Relaxed structures: P-4m2 AlInP2(001) [zincblende (100)] on Pm-3m SrTiO3(100)

2 cells of AlInP2(001) on 2 of SrTiO3(100), with [110] along [011]; the film is strained by −2.4% and −2.4% in the plane and +2.6% along its normal. The learned potential PET-MAD placed the film on the substrate, for up to three pairs of terminations. DFT then relaxed up to 6 Å on each side of the interface, with the rest of the substrate held and the rest of the film rigid, and the same atoms of each slab alone.

The interface (8 Al, 8 In, 30 O, 16 P, 10 Sr and 10 Ti atoms), relaxed in r2SCAN+rVV10:
82
Lattice="3.902 3.902 0 -3.902 3.902 0 0 0 56" pbc="T T F"
O 1.948 1.948 7.535
O 1.948 5.85 7.535
Sr -3.898 3.904 7.744
Sr 0.004 3.904 7.744
Ti -1.95 1.952 9.436
Ti 1.952 1.952 9.436
O -0.001 1.949 9.481
O -1.952 3.9 9.48
O 1.95 3.9 9.48
O -0.001 5.851 9.481
O 1.95 1.949 11.447
O 1.95 5.851 11.447
Sr -3.9 3.903 11.489
Sr 0.002 3.903 11.489
Ti -1.951 1.951 13.382
O 0 1.951 13.382
Ti 1.951 1.951 13.382
O -1.951 3.902 13.382
O 1.951 3.902 13.382
O 0 5.853 13.382
Sr 0 0 15.333
O -1.951 1.951 15.333
O 1.951 1.951 15.333
Sr 0 3.902 15.333
Ti -1.951 1.951 17.284
O 0 1.951 17.284
Ti 1.951 1.951 17.284
O -1.951 3.902 17.284
O 1.951 3.902 17.284
O 0 5.853 17.284
Sr 0 0 19.235
O -1.951 1.951 19.235
O 1.951 1.951 19.235
Sr 0 3.902 19.235
O 2.044 3.906 21.133
Ti 1.915 1.948 21.173
O 0.012 2.036 21.177
O -2.016 3.907 21.229
O 0.013 5.779 21.178
Ti 1.916 5.838 21.172
O 1.972 2.051 23.13
O 1.974 5.758 23.13
Sr -0.006 3.9 23.17
Sr 3.825 3.899 23.174
O -1.92 3.903 24.859
O 0.043 1.937 25.034
Ti 1.842 1.865 25.014
O 0.043 5.868 25.033
Ti 1.842 5.938 25.014
O 1.983 3.903 25.156
In 2.125 3.903 27.273
P -1.855 2.342 27.83
P -1.854 5.463 27.83
Al 0.101 1.964 29.198
Al 0.101 5.841 29.198
P -3.838 3.903 30.535
P 0.127 3.903 30.554
In -1.862 3.903 32.109
In 2.052 3.903 32.149
P -1.857 1.952 33.715
P -1.857 5.854 33.715
Al 0.094 1.952 35.047
Al 0.094 5.854 35.047
P -3.811 3.902 36.379
P 0.091 3.902 36.379
In -1.86 3.905 37.966
In 2.042 3.905 37.966
P -1.857 1.952 39.551
P -1.857 5.854 39.551
Al 0.094 1.952 40.884
Al 0.094 5.854 40.884
P -3.811 3.902 42.216
P 0.091 3.902 42.216
In -1.86 3.905 43.802
In 2.042 3.905 43.802
P -1.851 1.973 45.382
P -1.857 5.836 45.382
Al 0.097 1.954 46.742
Al 0.096 5.856 46.735
P 0.487 3.907 48.131
P 3.61 3.904 48.127
In -1.852 3.89 48.481

The strained slab of P-4m2 AlInP2(001) [zincblende (100)] alone (8 Al, 8 In and 16 P atoms), relaxed in r2SCAN+rVV10:
32
Lattice="3.902 3.902 0 -3.902 3.902 0 0 0 34.56" pbc="T T F"
In 2.037 3.905 6.718
P -1.865 2.339 7.113
P -1.865 5.471 7.113
Al 0.086 1.954 8.511
Al 0.086 5.856 8.511
P -3.835 3.904 9.859
P 0.105 3.905 9.858
In -1.865 3.905 11.432
In 2.037 3.904 11.455
P -1.865 1.954 13.03
P -1.865 5.856 13.03
Al 0.086 1.953 14.362
Al 0.086 5.855 14.362
P -3.819 3.903 15.694
P 0.083 3.903 15.694
In -1.869 3.906 17.28
In 2.033 3.906 17.28
P -1.865 1.954 18.866
P -1.865 5.856 18.866
Al 0.086 1.953 20.198
Al 0.086 5.855 20.198
P -3.819 3.903 21.53
P 0.083 3.903 21.53
In -1.869 3.906 23.117
In 2.033 3.906 23.117
P -1.86 1.974 24.697
P -1.865 5.837 24.697
Al 0.088 5.858 26.05
Al 0.089 1.955 26.056
P 0.479 3.908 27.445
P 3.602 3.905 27.441
In -1.86 3.891 27.796

The interface (8 Al, 8 In, 30 O, 16 P, 10 Sr and 10 Ti atoms), relaxed in r2SCAN+rVV10:
82
Lattice="3.902 3.902 0 -3.902 3.902 0 0 0 56" pbc="T T F"
O 0.046 1.98 7.484
O -1.913 3.937 7.478
O 1.989 3.937 7.478
O 0.046 5.881 7.484
Ti 1.89 1.905 7.572
Ti 1.89 5.806 7.572
Sr -0.035 3.886 9.312
Sr 3.867 3.886 9.312
O -1.932 1.957 9.412
O -1.932 5.859 9.412
Ti 1.908 1.948 11.38
O 0.022 1.952 11.363
O -1.923 3.902 11.363
O 1.979 3.902 11.363
Ti 1.908 5.85 11.38
O 0.022 5.854 11.363
Sr 0 0 13.302
O -1.951 1.951 13.302
O 1.951 1.951 13.302
Sr 0 3.902 13.302
Ti -1.951 1.951 15.253
O 0 1.951 15.253
Ti 1.951 1.951 15.253
O -1.951 3.902 15.253
O 1.951 3.902 15.253
O 0 5.853 15.253
Sr 0 0 17.204
O -1.951 1.951 17.204
O 1.951 1.951 17.204
Sr 0 3.902 17.204
Ti -1.951 1.951 19.155
O 0 1.951 19.155
Ti 1.951 1.951 19.155
O -1.951 3.902 19.155
O 1.951 3.902 19.155
O 0 5.853 19.155
Sr -3.896 3.898 21.074
Sr 0.007 3.906 21.074
O -1.945 5.854 21.081
O 1.913 5.853 21.113
Ti -1.916 1.952 23.031
O -0.031 1.957 23.012
O -1.955 3.885 23.057
O 1.957 3.92 23.06
O 0.006 5.849 23.121
Ti -1.939 5.853 23.13
O 1.807 1.951 24.934
Sr -3.855 3.873 24.878
Sr 0.047 3.932 24.878
O -1.935 1.953 25.124
In -1.517 1.953 27.247
P 2.703 3.55 27.904
P -1.199 4.258 27.904
Al -3.174 3.949 29.29
Al 0.727 3.859 29.29
P 0.764 5.856 30.593
P 0.72 1.953 30.663
In -1.235 1.954 32.226
In -1.19 5.856 32.197
P -1.212 3.905 33.797
P 2.69 3.905 33.797
Al -3.163 3.905 35.129
Al 0.739 3.905 35.129
P 0.735 1.953 36.461
P 0.735 5.855 36.461
In -1.216 1.955 38.047
In -1.216 5.857 38.047
P -1.212 3.905 39.633
P 2.69 3.905 39.633
Al -3.163 3.905 40.965
Al 0.739 3.905 40.965
P 0.735 1.953 42.297
P 0.735 5.855 42.297
In -1.216 1.955 43.884
In -1.216 5.857 43.884
P -1.207 3.925 45.464
P 2.69 3.887 45.464
Al -3.161 3.907 46.817
Al 0.742 3.907 46.823
P 0.353 1.954 48.208
P 1.132 5.859 48.212
In -1.208 5.843 48.563
